Relaxed structures: P42/mnm GeO2(110) on P63/mmc YCuO2(11-20)

4 cells of GeO2(110) on 1 of YCuO2(11-20), with [1-10] along [1-100]; the film is strained by −1.3% and −2.0% in the plane and +0.6% along its normal. The learned potential PET-MAD placed the film on the substrate, for up to three pairs of terminations. DFT then relaxed up to 6 Å on each side of the interface, with the rest of the substrate held and the rest of the film rigid, and the same atoms of each slab alone.

The interface (22 Cu, 48 Ge, 140 O and 22 Y atoms), relaxed in r2SCAN+rVV10:
232
Lattice="6.0948 0 0 0 11.3472 0 0 0 51.2" pbc="T T F"
O 4.213 1.042 6.808
O 4.219 4.618 6.818
O 1.883 6.714 6.81
O 1.874 10.29 6.821
Cu 4.247 2.83 6.914
Y 6.092 5.678 6.874
Cu 1.859 8.502 6.917
Y 6.092 11.343 6.877
Y 3.046 0 8.376
Y 3.046 5.668 8.377
O 0.992 1.038 8.474
Cu 0.941 2.838 8.515
O 0.99 4.637 8.474
O 5.099 6.71 8.475
Cu 5.145 8.509 8.519
O 5.1 10.308 8.479
O 4.061 1.022 10.223
Cu 4.072 2.836 10.208
O 4.062 4.65 10.225
O 2.033 6.694 10.222
Cu 2.027 8.509 10.206
O 2.033 10.323 10.224
Y 0 0.001 10.268
Y 6.094 5.674 10.268
Y 3.047 0 11.985
O 1.016 1.024 11.985
Cu 1.016 2.837 11.985
O 1.016 4.649 11.985
Y 3.047 5.674 11.985
O 5.079 6.698 11.985
Cu 5.079 8.51 11.985
O 5.079 10.323 11.985
Y 0 0 13.745
O 4.063 1.024 13.745
Cu 4.063 2.837 13.745
O 4.063 4.649 13.745
Y 0 5.674 13.745
O 2.032 6.698 13.745
Cu 2.032 8.51 13.745
O 2.032 10.323 13.745
Y 3.047 0 15.504
O 1.016 1.024 15.504
Cu 1.016 2.837 15.504
O 1.016 4.649 15.504
Y 3.047 5.674 15.504
O 5.079 6.698 15.504
Cu 5.079 8.51 15.504
O 5.079 10.323 15.504
Y 0 0 17.264
O 4.063 1.024 17.264
Cu 4.063 2.837 17.264
O 4.063 4.649 17.264
Y 0 5.674 17.264
O 2.032 6.698 17.264
Cu 2.032 8.51 17.264
O 2.032 10.323 17.264
Y 3.047 0 19.023
O 1.016 1.024 19.023
Cu 1.016 2.837 19.023
O 1.016 4.649 19.023
Y 3.047 5.674 19.023
O 5.079 6.698 19.023
Cu 5.079 8.51 19.023
O 5.079 10.323 19.023
Y 0 0.001 20.771
O 4.069 1.03 20.764
Cu 4.079 2.837 20.787
O 4.07 4.644 20.764
Y 0 5.674 20.771
O 2.025 6.704 20.764
Cu 2.016 8.511 20.786
O 2.025 10.318 20.764
O 0.997 1.041 22.543
Cu 0.976 2.839 22.503
O 0.998 4.636 22.544
O 5.098 6.715 22.542
Cu 5.119 8.512 22.502
O 5.098 10.31 22.544
Y 3.047 0 22.599
Y 3.048 5.675 22.599
Cu 4.118 2.837 24.082
Cu 1.978 8.51 24.086
Y -0.001 0.004 24.219
O 4.144 1.062 24.164
O 4.15 4.611 24.16
Y 0 5.677 24.219
O 1.951 6.736 24.167
O 1.946 10.285 24.162
O 0.065 1.376 26.212
O 0.066 4.311 26.213
O 6.025 7.049 26.212
O 6.024 9.985 26.212
Ge 0.021 2.843 27.267
O 1.918 2.843 27.295
O 4.228 2.843 27.311
O 4.197 5.678 27.349
O 1.861 8.517 27.312
O 4.172 8.517 27.293
Ge 6.069 8.517 27.267
O 1.893 0.004 27.351
O 4.197 0.009 27.351
Ge 6.092 0.007 27.431
O 1.893 5.682 27.352
Ge 6.092 5.68 27.431
Ge 3.064 1.424 27.568
Ge 3.064 4.262 27.568
Ge 3.026 7.098 27.567
Ge 3.026 9.936 27.567
O 0.004 1.443 28.665
O 0.004 4.245 28.665
O 6.085 7.116 28.665
O 6.085 9.918 28.665
O 3.045 1.431 29.384
O 3.046 4.255 29.385
O 3.046 7.105 29.384
O 3.045 9.929 29.384
O 1.195 0.006 30.581
Ge 3.045 0.007 30.634
O 4.896 0.008 30.582
Ge 6.094 1.429 30.56
O 1.197 2.843 30.596
Ge 3.046 2.843 30.638
O 4.896 2.844 30.596
Ge 6.094 4.258 30.56
O 1.195 5.681 30.581
Ge 3.046 5.68 30.634
O 4.896 5.679 30.582
Ge 6.092 7.102 30.56
O 1.195 8.517 30.596
Ge 3.045 8.517 30.637
O 4.894 8.517 30.597
Ge 6.092 9.932 30.56
O 3.045 1.425 31.817
O 3.045 4.262 31.817
O 3.045 7.099 31.817
O 3.045 9.935 31.817
O 6.094 1.425 32.504
O 6.094 4.262 32.504
O 6.094 7.099 32.504
O 6.094 9.935 32.504
O 1.859 0.003 33.727
O 4.233 0.011 33.724
Ge 6.093 0.007 33.727
Ge 3.046 1.425 33.726
O 1.859 2.84 33.727
O 4.233 2.848 33.724
Ge 6.093 2.844 33.727
Ge 3.046 4.261 33.726
O 1.859 5.677 33.727
O 4.233 5.685 33.724
Ge 6.093 5.68 33.727
Ge 3.046 7.098 33.726
O 1.859 8.514 33.727
O 4.233 8.522 33.724
Ge 6.093 8.517 33.727
Ge 3.046 9.935 33.726
O 6.092 1.425 34.948
O 6.092 4.262 34.948
O 6.092 7.099 34.948
O 6.092 9.935 34.948
O 3.047 1.425 35.634
O 3.047 4.262 35.634
O 3.047 7.099 35.634
O 3.047 9.935 35.634
O 1.186 0.011 36.854
Ge 3.046 0.007 36.857
O 4.906 0.003 36.857
Ge 6.093 1.425 36.857
O 1.186 2.848 36.854
Ge 3.046 2.844 36.857
O 4.906 2.84 36.857
Ge 6.093 4.261 36.857
O 1.186 5.685 36.854
Ge 3.046 5.68 36.857
O 4.906 5.677 36.857
Ge 6.093 7.098 36.857
O 1.186 8.522 36.854
Ge 3.046 8.517 36.857
O 4.906 8.514 36.857
Ge 6.093 9.935 36.857
O 3.045 1.425 38.078
O 3.045 4.262 38.078
O 3.045 7.099 38.078
O 3.045 9.935 38.078
O 6.094 1.425 38.765
O 6.094 4.262 38.765
O 6.094 7.099 38.765
O 6.094 9.935 38.765
Ge 6.094 0.006 39.928
Ge 6.094 2.843 39.928
Ge 6.094 5.68 39.928
Ge 6.094 8.517 39.928
O 1.846 0.006 39.99
O 4.247 0.007 39.987
O 1.846 2.843 39.99
O 4.247 2.843 39.987
O 1.846 5.68 39.99
O 4.247 5.68 39.987
O 1.846 8.517 39.99
O 4.247 8.517 39.987
Ge 3.046 1.424 40.052
Ge 3.046 4.261 40.052
Ge 3.046 7.098 40.052
Ge 3.046 9.935 40.052
O 6.093 1.425 41.178
O 6.093 4.261 41.178
O 6.093 7.098 41.178
O 6.093 9.935 41.178
O 3.048 1.424 41.927
O 3.048 4.261 41.927
O 3.048 7.098 41.927
O 3.048 9.934 41.927
Ge 6.094 1.425 42.966
Ge 6.094 4.261 42.966
Ge 6.094 7.098 42.966
Ge 6.094 9.935 42.966
O 1.133 0.008 43.274
Ge 3.046 0.007 43.303
O 4.96 0.007 43.278
O 1.133 2.844 43.274
Ge 3.046 2.844 43.303
O 4.96 2.844 43.278
O 1.133 5.681 43.274
Ge 3.046 5.681 43.303
O 4.96 5.681 43.278
O 1.133 8.518 43.274
Ge 3.046 8.517 43.303
O 4.96 8.518 43.278
O 3.044 1.426 44.389
O 3.044 4.263 44.389
O 3.044 7.099 44.389
O 3.044 9.936 44.389

The strained slab of P42/mnm GeO2(110) alone (48 Ge and 96 O atoms), relaxed in r2SCAN+rVV10:
144
Lattice="6.0948 0 0 0 11.3472 0 0 0 32" pbc="T T F"
O 6.091 1.428 6.896
O 6.089 4.263 6.896
O 6.092 7.101 6.896
O 6.093 9.939 6.896
O 1.906 0.009 8.032
O 4.182 0.01 8.03
Ge 6.091 0.01 7.974
O 1.905 2.847 8.031
O 4.181 2.847 8.029
Ge 6.09 2.846 7.975
O 1.905 5.683 8.032
O 4.182 5.682 8.03
Ge 6.09 5.682 7.973
O 1.906 8.519 8.031
O 4.182 8.519 8.029
Ge 6.092 8.52 7.973
Ge 3.044 1.428 8.322
Ge 3.043 4.265 8.322
Ge 3.045 7.101 8.322
Ge 3.045 9.938 8.322
O 6.09 1.427 9.364
O 6.09 4.265 9.363
O 6.093 7.1 9.362
O 6.091 9.937 9.363
O 3.046 1.428 10.112
O 3.043 4.264 10.112
O 3.045 7.101 10.112
O 3.047 9.937 10.112
Ge 6.091 1.427 11.23
Ge 6.091 4.263 11.229
Ge 6.092 7.101 11.229
Ge 6.092 9.939 11.23
O 1.199 0.009 11.303
O 4.891 0.009 11.305
O 1.198 2.845 11.303
O 4.891 2.844 11.305
O 1.197 5.681 11.301
O 4.891 5.683 11.302
O 1.198 8.52 11.302
O 4.891 8.52 11.303
Ge 3.045 0.009 11.36
Ge 3.044 2.845 11.36
Ge 3.044 5.682 11.36
Ge 3.045 8.519 11.36
O 3.045 1.427 12.526
O 3.045 4.264 12.526
O 3.045 7.101 12.526
O 3.045 9.937 12.526
O -0.001 1.427 13.213
O -0.001 4.264 13.213
O -0.001 7.101 13.213
O -0.001 9.937 13.213
O 1.859 0.005 14.436
O 4.234 0.013 14.433
Ge 6.094 0.009 14.436
Ge 3.046 1.427 14.435
O 1.859 2.842 14.436
O 4.234 2.85 14.433
Ge 6.094 2.845 14.436
Ge 3.046 4.263 14.435
O 1.859 5.679 14.436
O 4.234 5.687 14.433
Ge 6.094 5.682 14.436
Ge 3.046 7.1 14.435
O 1.859 8.516 14.436
O 4.234 8.524 14.433
Ge 6.094 8.519 14.436
Ge 3.046 9.937 14.435
O 6.093 1.427 15.657
O 6.093 4.264 15.657
O 6.093 7.101 15.657
O 6.093 9.937 15.657
O 3.047 1.427 16.343
O 3.047 4.264 16.343
O 3.047 7.101 16.343
O 3.047 9.937 16.343
O 1.186 0.013 17.564
Ge 3.046 0.009 17.566
O 4.906 0.005 17.566
Ge 6.094 1.427 17.566
O 1.186 2.85 17.564
Ge 3.046 2.845 17.566
O 4.906 2.842 17.566
Ge 6.094 4.263 17.566
O 1.186 5.687 17.564
Ge 3.046 5.682 17.566
O 4.906 5.679 17.566
Ge 6.094 7.1 17.566
O 1.186 8.524 17.564
Ge 3.046 8.519 17.566
O 4.906 8.516 17.566
Ge 6.094 9.937 17.566
O 3.045 1.427 18.788
O 3.045 4.264 18.788
O 3.045 7.101 18.788
O 3.045 9.937 18.788
O -0.001 1.427 19.474
O -0.001 4.264 19.474
O -0.001 7.101 19.474
O -0.001 9.937 19.474
Ge 6.094 0.008 20.638
Ge 6.094 2.845 20.638
Ge 6.094 5.682 20.638
Ge 6.094 8.518 20.638
O 1.846 0.008 20.699
O 4.247 0.009 20.696
O 1.846 2.845 20.699
O 4.247 2.845 20.696
O 1.846 5.682 20.699
O 4.247 5.682 20.696
O 1.846 8.519 20.699
O 4.247 8.519 20.696
Ge 3.046 1.426 20.761
Ge 3.046 4.263 20.761
Ge 3.046 7.1 20.761
Ge 3.046 9.937 20.761
O 6.093 1.427 21.887
O 6.093 4.263 21.887
O 6.093 7.1 21.887
O 6.093 9.937 21.887
O 3.048 1.426 22.636
O 3.048 4.263 22.636
O 3.048 7.1 22.636
O 3.048 9.936 22.636
Ge 6.094 1.427 23.675
Ge 6.094 4.263 23.675
Ge 6.094 7.1 23.675
Ge 6.094 9.937 23.675
O 1.134 0.009 23.983
Ge 3.047 0.009 24.013
O 4.96 0.009 23.987
O 1.134 2.846 23.983
Ge 3.047 2.846 24.013
O 4.96 2.846 23.987
O 1.134 5.683 23.983
Ge 3.047 5.683 24.013
O 4.96 5.683 23.987
O 1.134 8.52 23.983
Ge 3.047 8.519 24.013
O 4.96 8.52 23.987
O 3.044 1.428 25.098
O 3.044 4.264 25.098
O 3.044 7.101 25.098
O 3.044 9.938 25.098
